Relaxed surfaces of TaNb3AlSn3Mn8 (Pm-3m)

Miller indices refer to the conventional cell with roughly a = 6.4 Å. A slab's termination, or an adsorbate's site, needn't be the most stable one. Unless it was free, the lattice is the bulk crystal's, which may come from another functional.

A (100) slab (2 Al, 16 Mn, 6 Nb, 6 Sn and 2 Ta atoms, net moment 45.8 μB), relaxed in r2SCAN with the first 16 atoms held:
32
Lattice="6.3691 0 0 0 6.3691 0 0 0 26.0129" pbc="T T F"
Sn 0 0 10.635
Nb 3.185 0 10.635
Nb 0 3.185 10.635
Al 3.185 3.185 10.635
Mn 1.625 1.625 12.194
Mn 4.744 1.625 12.194
Mn 1.625 4.744 12.194
Mn 4.744 4.744 12.194
Ta 0 0 13.819
Sn 3.185 0 13.819
Sn 0 3.185 13.819
Nb 3.185 3.185 13.819
Mn 1.625 1.625 15.444
Mn 4.744 1.625 15.444
Mn 1.625 4.744 15.444
Mn 4.744 4.744 15.444
Sn 3.185 0 7.385
Sn 0 3.185 7.385
Nb 3.185 3.185 7.543
Ta 0 0 7.622
Mn 1.633 1.633 9.041
Mn 4.737 1.633 9.041
Mn 1.633 4.737 9.041
Mn 4.737 4.737 9.041
Al 3.185 3.185 16.938
Nb 3.185 0 17.022
Nb 0 3.185 17.022
Sn 0 0 17.069
Mn 1.692 1.692 18.611
Mn 4.677 1.692 18.611
Mn 1.692 4.677 18.611
Mn 4.677 4.677 18.611

A (110) slab (3 Al, 24 Mn, 9 Nb, 9 Sn and 3 Ta atoms, net moment 68.6 μB), relaxed in r2SCAN with the first 16 atoms held:
48
Lattice="6.3691 0 0 0 9.0072 0 0 0 26.2057" pbc="T T F"
Ta 0 0 11.954
Sn 3.185 0 11.954
Mn 1.625 2.298 11.954
Mn 4.744 2.298 11.954
Nb 0 4.504 11.954
Al 3.185 4.504 11.954
Mn 1.625 6.709 11.954
Mn 4.744 6.709 11.954
Sn 0 2.252 14.205
Nb 3.185 2.252 14.205
Mn 1.625 4.504 14.159
Mn 4.744 4.504 14.159
Sn 0 6.755 14.205
Nb 3.185 6.755 14.205
Mn 1.625 0 14.252
Mn 4.744 0 14.252
Sn 3.185 4.504 7.347
Mn 1.534 2.216 7.376
Mn 4.835 2.216 7.376
Mn 1.534 6.791 7.376
Mn 4.835 6.791 7.376
Nb 0 0 7.49
Al 3.185 0 7.59
Ta 0 4.504 7.602
Mn 1.555 0 9.666
Mn 4.814 0 9.666
Nb 3.185 2.242 9.678
Sn 0 2.273 9.747
Mn 1.64 4.504 9.726
Mn 4.729 4.504 9.726
Sn 0 6.735 9.747
Nb 3.185 6.765 9.678
Al 3.185 0 16.39
Sn 3.185 4.504 16.4
Nb 0 0 16.473
Mn 1.641 2.205 16.488
Mn 4.728 2.205 16.488
Ta 0 4.504 16.466
Mn 1.641 6.803 16.488
Mn 4.728 6.803 16.488
Mn 1.728 0 18.63
Mn 4.642 0 18.63
Nb 3.185 2.232 18.645
Nb 3.185 6.776 18.645
Mn 1.66 4.504 18.727
Mn 4.709 4.504 18.727
Sn 0 2.239 18.803
Sn 0 6.768 18.803

A (210) slab (4 Al, 32 Mn, 12 Nb, 12 Sn and 4 Ta atoms, net moment 92.5 μB), relaxed in r2SCAN with the first 24 atoms held:
64
Lattice="6.3691 0 0 0 14.2417 0 0 0 26.9612" pbc="T T F"
Sn 0 5.697 11.723
Nb 3.185 5.697 11.723
Nb 0 12.818 11.723
Al 3.185 12.818 11.723
Mn 1.625 0.668 12.42
Mn 4.744 0.668 12.42
Mn 1.625 7.818 12.479
Mn 4.744 7.818 12.479
Ta 0 2.848 13.147
Sn 3.185 2.848 13.147
Sn 0 9.969 13.147
Nb 3.185 9.969 13.147
Mn 1.625 12.12 13.815
Mn 4.744 12.12 13.815
Mn 1.625 5.029 13.874
Mn 4.744 5.029 13.874
Sn 0 0 14.571
Nb 3.185 0 14.571
Nb 0 7.121 14.571
Al 3.185 7.121 14.571
Mn 1.625 2.122 15.327
Mn 4.744 2.122 15.327
Mn 1.625 9.213 15.268
Mn 4.744 9.213 15.268
Sn 3.185 14.086 7.435
Ta 0 14.069 7.705
Mn 1.52 2.023 8.113
Mn 4.849 2.023 8.113
Sn 0 11.271 8.835
Nb 0 4.218 8.884
Nb 3.185 11.447 8.947
Al 3.185 4.169 8.993
Mn 1.526 6.375 9.495
Mn 4.843 6.375 9.495
Mn 1.629 13.457 9.652
Mn 4.74 13.457 9.652
Sn 3.185 8.567 10.204
Nb 3.185 1.417 10.302
Sn 0 1.359 10.354
Ta 0 8.568 10.364
Mn 1.548 3.555 10.955
Mn 4.821 3.555 10.955
Mn 1.65 10.75 11.004
Mn 4.719 10.75 11.004
Sn 3.185 11.398 15.949
Nb 3.185 4.234 16.006
Sn 0 4.294 16.032
Ta 0 11.401 16.016
Mn 1.739 6.389 16.708
Mn 4.63 6.389 16.708
Mn 1.632 13.543 16.737
Mn 4.737 13.543 16.737
Al 3.185 1.405 17.322
Nb 3.185 8.565 17.345
Nb 0 1.438 17.4
Sn 0 8.495 17.491
Mn 1.673 3.489 18.169
Mn 4.696 3.489 18.169
Mn 1.644 10.695 18.179
Mn 4.725 10.695 18.179
Nb 3.185 12.936 18.766
Sn 0 12.853 18.965
Mn 1.688 0.877 19.468
Mn 4.681 0.877 19.468

A (310) slab (6 Al, 48 Mn, 18 Nb, 18 Sn and 6 Ta atoms, net moment 138.2 μB), relaxed in r2SCAN with the first 40 atoms held:
96
Lattice="6.3691 0 0 0 20.1408 0 0 0 28.9568" pbc="T T F"
Sn 0 5.035 12.485
Nb 3.185 5.035 12.485
Mn 1.625 10.112 12.506
Mn 4.744 10.112 12.506
Sn 0 15.106 12.485
Nb 3.185 15.106 12.485
Mn 1.625 20.099 12.464
Mn 4.744 20.099 12.464
Ta 0 2.014 13.492
Sn 3.185 2.014 13.492
Mn 1.625 7.028 13.534
Mn 4.744 7.028 13.534
Nb 0 12.084 13.492
Al 3.185 12.084 13.492
Mn 1.625 17.141 13.451
Mn 4.744 17.141 13.451
Mn 1.625 4.07 14.52
Mn 4.744 4.07 14.52
Sn 0 9.063 14.499
Nb 3.185 9.063 14.499
Mn 1.625 14.057 14.478
Mn 4.744 14.057 14.478
Sn 0 19.134 14.499
Nb 3.185 19.134 14.499
Mn 1.625 0.986 15.548
Mn 4.744 0.986 15.548
Nb 0 6.042 15.506
Al 3.185 6.042 15.506
Mn 1.625 11.098 15.465
Mn 4.744 11.098 15.465
Ta 0 16.113 15.506
Sn 3.185 16.113 15.506
Sn 0 3.021 16.513
Nb 3.185 3.021 16.513
Mn 1.625 8.015 16.493
Mn 4.744 8.015 16.493
Sn 0 13.092 16.513
Nb 3.185 13.092 16.513
Mn 1.625 18.168 16.534
Mn 4.744 18.168 16.534
Sn 3.185 19.95 7.435
Ta 0 19.89 7.703
Mn 1.523 1.888 8.39
Mn 4.847 1.888 8.39
Sn 0 16.974 8.435
Nb 3.185 17.126 8.552
Sn 3.185 14.05 9.404
Nb 0 3.962 9.465
Al 3.185 3.897 9.565
Ta 0 14.11 9.638
Mn 1.631 19.014 9.551
Mn 4.738 19.014 9.551
Mn 1.53 6.019 10.374
Mn 4.84 6.019 10.374
Sn 0 11.041 10.42
Sn 0 0.918 10.515
Nb 3.185 0.984 10.48
Mn 1.647 16.114 10.482
Mn 4.722 16.114 10.482
Nb 3.185 11.121 10.58
Mn 1.546 3.017 11.42
Mn 4.823 3.017 11.42
Sn 3.185 8.095 11.387
Ta 0 8.075 11.535
Mn 1.632 13.053 11.497
Mn 4.737 13.053 11.497
Nb 0 18.098 11.516
Al 3.185 18.106 11.517
Nb 0 0.01 17.53
Mn 1.724 5.026 17.511
Mn 4.645 5.026 17.511
Ta 0 10.08 17.544
Sn 3.185 10.085 17.476
Mn 1.592 15.116 17.521
Mn 4.777 15.116 17.521
Al 3.185 20.129 17.459
Nb 3.185 7.082 18.461
Nb 3.185 17.138 18.522
Mn 1.667 1.936 18.559
Mn 4.702 1.936 18.559
Sn 0 7.001 18.597
Mn 1.634 12.104 18.556
Mn 4.735 12.104 18.556
Sn 0 17.169 18.584
Al 3.185 14.125 19.392
Nb 0 14.139 19.503
Mn 1.698 19.243 19.517
Mn 4.672 19.243 19.517
Mn 1.651 9.079 19.587
Mn 4.718 9.079 19.587
Nb 3.185 11.228 20.481
Mn 1.697 16.061 20.552
Mn 4.673 16.061 20.552
Sn 0 11.114 20.66
Mn 1.691 13.296 21.456
Mn 4.678 13.296 21.456
